Triclinic PdPtS4Cl4 from first principles

PdPtS4Cl4 was derived from PtS2Cl2 (C2/m; itself a constructed crystal) by replacing 50% of the Pt by Pd in an ordered pattern.

Method
The geometry is from r2SCAN+D3(BJ) (our DFT code, 500 eV cutoff) under symmetry constraints. Values from the hybrid HSE06+D3(BJ) (our DFT code) and rVV10 (our DFT code) follow a separate relaxation.

Computing times, on virtual CPUs of a shared AMD EPYC server
Method | k-points | One run
r2SCAN+D3(BJ) (our DFT code) | 5×5×4 | 86 s on 1 CPU
r2SCAN+D3(BJ) (VASP) | 5×5×4 | not given
rVV10 (our DFT code) | 5×5×4 | 68 s on 1 CPU
mTASK (VASP) | 5×5×4 | not given
mBJ (VASP) | 5×5×4 | not given
HISS (our DFT code) | 3×3×2 | 82 s on 1 CPU
HSE06+D3(BJ) (our DFT code) | 3×3×3 | 68 s on 1 CPU
PBEsol+DMFT (w2dynamics) | 6×6×6 | not given
One run is the wall time to compute the 10-atom cell from scratch, at fixed geometry with those k-points, plus any analysis of its bands, orbitals and charges, which differs between methods. Semilocal runs correct the energies, forces and stresses of HSE06+D3(BJ) (our DFT code) for a coarse k-mesh, and a single run's time leaves them out. DMFT's k-points and times are for primitive cells, which can have fewer atoms, and one run covers its bands and all the iterations of its loop.

Spin-orbit coupling is left out of the properties listed below, though the crystal holds Pt. The formation energy's elemental references include the S8 molecule. HSE06+D3(BJ) (our DFT code): In tests on layered crystals, this functional made a layer's own lattice about 1% too small, and put the layers about 3% too close. The HSE06+D3(BJ) k-mesh is coarse, which can put its gap about 0.1 eV off.

Structure
The crystal is triclinic (P-1). Its primitive cell in fractional coordinates:
a, b, c = 5.642, 5.642, 6.934 Å; α, β, γ = 93.15°, 106.1°, 100.62°
S 0.3768 0.0727 0.892
S 0.8733 0.5692 0.8921
S 0.1267 0.4308 0.1079
S 0.6232 0.9273 0.108
Cl 0.2087 0.9565 0.3302
Cl 0.7081 0.4585 0.3328
Cl 0.2919 0.5415 0.6672
Cl 0.7913 0.0435 0.6698
Pd 0 0 0
Pt 0.5 0.5 0

Pd has 2 Cl at 2.32 and 4 S at 2.42 Å; Pt has 2 Cl at 2.33 and 4 S at 2.40 Å.

Stability
At 0 K, r2SCAN+D3(BJ) finds no imaginary vibration at the zone centre.

Properties
Property | Method and value
Band gap (eV) | r2SCAN+D3(BJ) gives 0.07, HSE06+D3(BJ) gives 0.42, rVV10 gives 0.06
Formation energy (eV/atom) | r2SCAN+D3(BJ) gives −0.507, HSE06+D3(BJ) gives −0.456, rVV10 gives −0.501
Volume per atom (Å³) | r2SCAN+D3(BJ) gives 20.71, HSE06+D3(BJ) gives 19.99, rVV10 gives 21.28
Bulk modulus (GPa) | rVV10 gives 37
Shear modulus (GPa) | rVV10 gives 19

The r2SCAN+D3(BJ) gap is so narrow that the bands may be crossed or inverted. Dynamical mean-field theory (PBEsol+DMFT in w2dynamics; U = 5.2 eV and J = 0.7 eV on Pd d; a static U of 4 eV on Cl p and 3 eV on S p) describes the paramagnet at 600 K. Such results depend on U and J, and some true Mott insulators stay metals. The paramagnet is a semimetal, or has a gap too narrow to survive at this temperature. It has no large unscreened d moment.